Relaxed crystal structures

CdAlBiTe (R3m), relaxed in r2SCAN+rVV10:
{"group": "R3m", "cell": {"a": 4.527, "c": 22.35}, "sites": [["Cd", "3a", 0, 0, 0], ["Al", "3a", 0, 0, 0.4988], ["Bi", "3a", 0, 0, 0.1273], ["Te", "3a", 0, 0, 0.6176]]}

LiTlCdSe3 (Cm), relaxed in r2SCAN+rVV10:
{"group": "Cm", "cell": {"a": 14.144, "b": 4.279, "c": 5.968, "beta": 114.93}, "sites": [["Li", "2a", 0, 0, 0], ["Tl", "2a", 0.3368, 0, 0.3663], ["Cd", "2a", 0.6608, 0, 0.6769], ["Se", "2a", 0.158, 0, 0.4122], ["Se", "2a", 0.501, 0, 0.7888], ["Se", "2a", 0.8382, 0, 0.0887]]}

Cd3BeSe4 (P-43m), relaxed in r2SCAN+rVV10:
{"group": "P-43m", "cell": {"a": 5.857}, "sites": [["Cd", "3c", 0, 0.5, 0.5], ["Be", "1a", 0, 0, 0], ["Se", "4e", 0.2239, 0.2239, 0.2239]]}

Cd3BeS4 (I-42m), relaxed in r2SCAN+rVV10:
{"group": "I-42m", "cell": {"a": 5.61, "c": 11.07}, "sites": [["Cd", "2a", 0, 0, 0], ["Cd", "4d", 0, 0.5, 0.25], ["Be", "2b", 0, 0, 0.5], ["S", "8i", 0.2187, 0.2187, 0.3886]]}

Cd4TeSe3 (Pmm2), relaxed in r2SCAN+rVV10:
{"group": "Pmm2", "cell": {"a": 4.394, "b": 8.789, "c": 6.185}, "sites": [["Cd", "1a", 0, 0, 0], ["Cd", "1b", 0, 0.5, 0.0382], ["Cd", "2h", 0.5, 0.2616, 0.5378], ["Te", "1c", 0.5, 0, 0.2791], ["Se", "1d", 0.5, 0.5, 0.278], ["Se", "2g", 0, 0.2586, 0.7789]]}
